Relaxed structures from a DFT study of a neutral B atom on Ga's site in clean GaN(0001)-2×2 with Ga adatoms

They can include metastable forms and reference structures, such as a clean host or a free molecule. Learned potentials proposed many of the starting structures, and made any amorphous part.

A slab (B4F9Ga62H9N60), relaxed in r2SCAN+rVV10 with the first 45 atoms held:
144
Lattice="11.0051 0 0 -5.5026 9.5307 0 0 0 27.5" pbc="T T F"
F 0.544 0.077 6
F 2.546 1.078 6
F 7.915 2.021 6
F 6.047 3.254 6
F 8.049 4.255 6
F 2.412 5.198 6
F 0.545 6.431 6
F 2.546 7.432 6
F -3.091 8.375 6
B 1.834 0 6.457
B 7.337 3.177 6.457
B 1.834 6.354 6.457
H 7.337 0 6.987
H -0.917 1.588 6.987
H 4.586 1.588 6.987
H 1.834 3.177 6.987
H -0.917 4.765 6.987
H 4.585 4.765 6.987
H -3.668 6.354 6.987
H -0.917 7.942 6.987
H 4.585 7.942 6.987
N 1.834 0 7.997
N 7.337 0 7.997
N -0.917 1.588 7.997
N 4.586 1.588 7.997
N 1.834 3.177 7.997
N 7.337 3.177 7.997
N -0.917 4.765 7.997
N 4.585 4.765 7.997
N -3.668 6.354 7.997
N 1.834 6.354 7.997
N -0.917 7.942 7.997
N 4.585 7.942 7.997
Ga 3.668 0 8.635
Ga 9.171 0 8.635
Ga 0.917 1.588 8.635
Ga 6.42 1.588 8.635
Ga -1.834 3.177 8.635
Ga 3.668 3.177 8.635
Ga 0.917 4.765 8.635
Ga 6.42 4.765 8.635
Ga -1.834 6.354 8.635
Ga 3.668 6.354 8.635
Ga -4.585 7.942 8.635
Ga 0.917 7.942 8.635
N 0.913 1.594 10.544
N 3.655 0.004 10.588
N 9.184 0.015 10.579
N 6.419 1.583 10.573
N -1.815 3.162 10.588
N 3.649 3.173 10.579
N 0.921 4.74 10.588
N 6.416 4.771 10.576
N -1.835 6.356 10.565
N 3.674 6.352 10.573
N 0.913 7.948 10.576
N -4.582 7.956 10.588
Ga 1.809 0.044 11.248
Ga 7.344 0 11.222
Ga 4.588 1.587 11.216
Ga 7.346 3.177 11.205
Ga -0.917 4.765 11.216
Ga 4.582 4.759 11.222
Ga 1.829 6.346 11.205
Ga 7.33 6.361 11.222
Ga 4.585 7.94 11.216
Ga -0.921 7.952 11.222
Ga -0.866 1.59 11.263
Ga 1.807 3.133 11.263
N 4.598 1.59 13.147
N 7.378 3.175 13.15
N -0.925 4.779 13.147
N 1.815 6.318 13.15
N 4.578 7.932 13.147
N 7.379 0.003 13.159
N 1.702 0.229 13.223
N -0.654 1.588 13.23
N 1.703 2.948 13.23
N 4.562 4.73 13.158
N -3.686 6.391 13.159
N -0.94 7.976 13.159
Ga 3.611 0.048 13.782
Ga 9.24 0.025 13.786
B 0.918 1.588 13.784
Ga 6.437 1.59 13.784
Ga 3.613 3.13 13.786
Ga -1.768 3.154 13.781
Ga 0.904 4.696 13.781
Ga 6.42 4.764 13.812
Ga 3.658 6.34 13.784
Ga -1.843 6.368 13.789
Ga 0.918 7.941 13.812
Ga -4.598 8.016 13.782
N 0.917 1.588 15.457
N 3.664 0.001 15.706
N 9.173 0.003 15.709
N 6.43 1.589 15.713
N -1.833 3.174 15.706
N 3.664 3.177 15.709
N 0.919 4.763 15.706
N 3.662 6.345 15.713
N -1.84 6.364 15.716
N -4.584 7.946 15.706
N 6.42 4.765 15.774
N 0.917 7.942 15.774
Ga 1.824 0.017 16.289
Ga -0.897 1.589 16.288
Ga 4.59 1.588 16.348
Ga 1.824 3.16 16.288
Ga -0.919 4.769 16.348
Ga 4.583 7.939 16.348
Ga 7.359 0.029 16.376
Ga 7.359 3.149 16.377
Ga 4.55 4.76 16.376
Ga 1.847 6.32 16.377
Ga -3.656 6.388 16.377
Ga -0.953 7.949 16.377
N 4.591 1.589 18.214
N -0.92 4.77 18.214
N 4.583 7.937 18.214
N 7.351 0.028 18.348
N 10.081 1.589 18.273
N 7.351 3.15 18.348
N 1.837 3.184 18.273
N 4.555 4.767 18.347
N 1.85 6.328 18.348
N -3.652 6.38 18.348
N -0.948 7.942 18.348
N -3.665 9.525 18.273
Ga 0.917 1.589 18.665
Ga 6.419 4.766 18.659
Ga 0.917 7.943 18.659
Ga 3.663 0.027 19.067
Ga 6.386 1.589 19.099
Ga -1.809 3.186 19.066
Ga 3.663 3.151 19.065
Ga 0.897 4.748 19.067
Ga -1.817 6.325 19.099
Ga 3.685 6.383 19.1
Ga 6.399 7.96 19.066
Ga 3.694 9.522 19.066
Ga 4.548 1.59 20.735
Ga -0.9 4.733 20.735
Ga 4.604 7.975 20.735
